Relaxed crystal structures

K4CdAs2 (R-3m), relaxed in r2SCAN:
{"group": "R-3m", "cell": {"a": 5.783, "c": 27.82}, "sites": [["K", "6c", 0, 0, 0.2079], ["K", "6c", 0, 0, 0.3915], ["Cd", "3a", 0, 0, 0], ["As", "6c", 0, 0, 0.0892]]}

Sr3Al2As4 (C2/c), relaxed in r2SCAN:
{"group": "C2/c", "cell": {"a": 13.54, "b": 10.466, "c": 6.849, "beta": 90.66}, "sites": [["Sr", "4e", 0, 0.0981, 0.25], ["Sr", "8f", 0.1225, 0.3703, 0.5391], ["Al", "8f", 0.205, 0.1232, 0.9185], ["As", "8f", 0.1166, 0.324, 0.0239], ["As", "8f", 0.1592, 0.0816, 0.575]]}
